Relaxed structures: WS2 on MoTeSe

In the stack, the two sheets are strained by up to about 3% to share a cell.

The stack (Mo16S38Se16Te16W19), relaxed in r2SCAN+rVV10:
105
Lattice="13.7637 0 0 -6.8818 11.9197 0 0 0 24.0529" pbc="T T F"
Te 0 1.987 7.005
Te 3.441 1.987 7.006
Te 6.882 1.987 7.006
Te 10.323 1.987 7.006
Te -1.72 4.966 7.006
Te 1.72 4.967 7.006
Te 5.162 4.967 7.005
Te 8.602 4.967 7.005
Te -3.441 7.946 7.006
Te 0 7.947 7.005
Te 3.441 7.947 7.006
Te 6.882 7.946 7.006
Te -5.161 10.927 7.005
Te -1.721 10.926 7.006
Te 1.72 10.926 7.005
Te 5.162 10.926 7.006
Mo 0 0 8.852
Mo 3.441 0 8.852
Mo 6.882 0 8.851
Mo 10.323 0 8.851
Mo -1.721 2.98 8.852
Mo 1.721 2.98 8.851
Mo 5.161 2.98 8.852
Mo 8.602 2.979 8.851
Mo -3.44 5.96 8.852
Mo 0 5.959 8.851
Mo 3.44 5.96 8.851
Mo 6.882 5.96 8.852
Mo -5.161 8.94 8.85
Mo -1.721 8.94 8.851
Mo 1.721 8.94 8.852
Mo 5.161 8.94 8.852
Se 0.003 1.988 10.448
Se 5.16 4.97 10.45
Se -0.002 7.945 10.448
Se 3.441 1.986 10.456
Se 6.88 1.986 10.454
Se 10.322 1.987 10.455
Se -1.721 4.967 10.456
Se 1.721 4.966 10.456
Se 8.604 4.963 10.45
Se -3.443 7.948 10.455
Se 3.442 7.944 10.456
Se 6.885 7.948 10.454
Se -5.162 10.923 10.453
Se -1.719 10.929 10.453
Se 1.723 10.926 10.454
Se 5.157 10.928 10.453
S 10.452 0.586 13.918
S 5.018 1.215 13.917
S -0.417 1.843 13.927
S 7.918 2.472 13.92
S 2.482 3.098 13.918
S 10.814 3.725 13.918
S 5.383 4.349 13.926
S -0.054 4.981 13.918
S 8.278 5.609 13.924
S 2.847 6.234 13.917
S -2.586 6.86 13.919
S 5.74 7.488 13.919
S 0.313 8.118 13.927
S 8.639 8.744 13.916
S 3.209 9.373 13.918
S -2.226 9.996 13.921
S 6.108 10.625 13.922
S 0.668 11.254 13.921
S -4.759 11.883 13.922
W 0.311 0.17 15.492
W 8.64 0.797 15.489
W 3.208 1.426 15.49
W 11.537 2.052 15.49
W 6.106 2.678 15.491
W 0.672 3.308 15.49
W 9.003 3.934 15.49
W 3.57 4.561 15.49
W -1.864 5.189 15.489
W 6.467 5.816 15.491
W 1.035 6.443 15.49
W 9.365 7.072 15.489
W 3.932 7.698 15.49
W -1.501 8.325 15.491
W 6.83 8.952 15.49
W 1.397 9.582 15.491
W -4.037 10.207 15.489
W 4.295 10.835 15.489
W -1.14 11.462 15.49
S 10.452 0.588 17.059
S 5.019 1.215 17.059
S -0.415 1.843 17.06
S 7.916 2.47 17.059
S 2.483 3.098 17.059
S 10.814 3.725 17.059
S 5.381 4.352 17.06
S -0.052 4.98 17.059
S 8.278 5.607 17.06
S 2.846 6.234 17.059
S -2.587 6.861 17.058
S 5.743 7.488 17.059
S 0.311 8.117 17.059
S 8.641 8.744 17.059
S 3.208 9.372 17.059
S -2.226 9.998 17.059
S 6.105 10.627 17.059
S 0.672 11.253 17.06
S -4.76 11.88 17.059
